Relaxed structures from a DFT study of these cases:
- Ga in place of one Ru atom 1.3 Å below the Al-terminated RuAl(100) surface
- Ga in place of one Ru atom 4.3 Å below the Al-terminated RuAl(100) surface

They can include metastable forms, forms that only their symmetry keeps from distorting, and reference structures, such as a clean host or a free molecule. Many lattices were held, and may come from another functional. Learned potentials proposed many of the starting structures, and made any amorphous part.

A slab (40 Al, 1 Ga and 31 Ru atoms), relaxed in rev-vdW-DF2 with the first 24 atoms held:
72
Lattice="8.4615 0 0 0 8.4615 0 0 0 25.5" pbc="T T F"
Al 0 0 5.5
Al 4.231 0 5.5
Al 2.115 2.115 5.5
Al 6.346 2.115 5.5
Al 0 4.231 5.5
Al 4.231 4.231 5.5
Al 2.115 6.346 5.5
Al 6.346 6.346 5.5
Ru 2.115 0 6.996
Ru 6.346 0 6.996
Ru 0 2.115 6.996
Ru 4.231 2.115 6.996
Ru 2.115 4.231 6.996
Ru 6.346 4.231 6.996
Ru 0 6.346 6.996
Ru 4.231 6.346 6.996
Al 0 0 8.492
Al 4.231 0 8.492
Al 2.115 2.115 8.492
Al 6.346 2.115 8.492
Al 0 4.231 8.492
Al 4.231 4.231 8.492
Al 2.115 6.346 8.492
Al 6.346 6.346 8.492
Ru 2.116 0 9.98
Ru 6.346 0 9.991
Ru 0 2.115 9.99
Ru 4.231 2.115 9.99
Ru 2.116 4.231 9.99
Ru 6.346 4.231 9.98
Ru 0 6.346 9.99
Ru 4.231 6.346 9.99
Al 0.026 0 11.473
Al 4.206 0 11.474
Al 2.116 2.09 11.473
Al 6.346 2.138 11.479
Al 4.255 4.23 11.479
Al 8.439 4.231 11.479
Al 6.347 6.322 11.479
Al 2.116 6.371 11.474
Ru 6.347 0 12.906
Ru 2.116 4.231 12.906
Ru 0.002 2.114 12.994
Ru 4.23 2.114 12.994
Ru 6.347 4.23 13.013
Ru 0.002 6.347 12.994
Ru 4.23 6.347 12.994
Ru 2.116 0 13.07
Al 8.325 -0.001 14.385
Al 6.347 2.093 14.448
Al 2.116 2.253 14.385
Al 0.022 4.23 14.448
Al 4.21 4.23 14.448
Al 2.116 6.208 14.385
Al 6.347 6.367 14.448
Al 4.369 8.461 14.385
Ga 2.116 0 15.717
Ru 6.347 4.23 16.02
Ru 6.347 -0.001 16.059
Ru 0.079 2.037 16.062
Ru 4.155 2.038 16.062
Ru 2.116 4.231 16.059
Ru 0.078 6.423 16.062
Ru 4.154 6.423 16.062
Al 6.347 2.119 17.258
Al 4.236 4.23 17.258
Al 8.458 4.23 17.258
Al 6.347 6.341 17.258
Al 4.259 0 17.442
Al 2.117 2.143 17.441
Al 2.116 6.319 17.442
Al 8.435 8.46 17.441

A slab (40 Al, 1 Ga and 31 Ru atoms), relaxed in rev-vdW-DF2 with the first 24 atoms held:
72
Lattice="8.4615 0 0 0 8.4615 0 0 0 25.5" pbc="T T F"
Al 0 0 5.5
Al 4.231 0 5.5
Al 2.115 2.115 5.5
Al 6.346 2.115 5.5
Al 0 4.231 5.5
Al 4.231 4.231 5.5
Al 2.115 6.346 5.5
Al 6.346 6.346 5.5
Ru 2.115 0 6.996
Ru 6.346 0 6.996
Ru 0 2.115 6.996
Ru 4.231 2.115 6.996
Ru 2.115 4.231 6.996
Ru 6.346 4.231 6.996
Ru 0 6.346 6.996
Ru 4.231 6.346 6.996
Al 0 0 8.492
Al 4.231 0 8.492
Al 2.115 2.115 8.492
Al 6.346 2.115 8.492
Al 0 4.231 8.492
Al 4.231 4.231 8.492
Al 2.115 6.346 8.492
Al 6.346 6.346 8.492
Ru 0 2.115 9.949
Ru 4.231 6.346 9.949
Ru 2.116 0 9.995
Ru 6.346 0.001 9.995
Ru 4.231 2.116 9.996
Ru 2.116 4.231 9.995
Ru 6.346 4.231 9.995
Ru 0 6.346 10.068
Al 0 0.102 11.422
Al 0 4.129 11.422
Al 2.217 6.346 11.422
Al 6.244 6.346 11.422
Al 4.231 0.006 11.502
Al 2.122 2.115 11.502
Al 6.34 2.116 11.503
Al 4.231 4.225 11.503
Ru 0 2.116 12.99
Ru 4.231 2.115 13
Ru 2.056 4.291 12.997
Ru 6.406 4.291 12.997
Ga 0 6.347 12.978
Ru 4.231 6.347 12.99
Ru 2.056 8.402 12.998
Ru 6.406 8.402 12.998
Al 4.231 0.002 14.469
Al 0 0.118 14.538
Al 2.118 2.116 14.469
Al 6.344 2.116 14.469
Al 0 4.114 14.538
Al 4.231 4.229 14.469
Al 2.233 6.347 14.538
Al 6.229 6.347 14.538
Ru 0 6.347 15.888
Ru 4.231 2.116 16.041
Ru 0 2.116 16.107
Ru 2.109 4.238 16.055
Ru 6.353 4.238 16.055
Ru 4.231 6.346 16.107
Ru 2.109 8.455 16.056
Ru 6.353 8.455 16.056
Al 4.231 0.01 17.31
Al 2.126 2.116 17.31
Al 6.336 2.116 17.31
Al 4.231 4.221 17.31
Al 0 4.269 17.306
Al 2.078 6.347 17.306
Al 6.384 6.347 17.306
Al 0 8.425 17.306
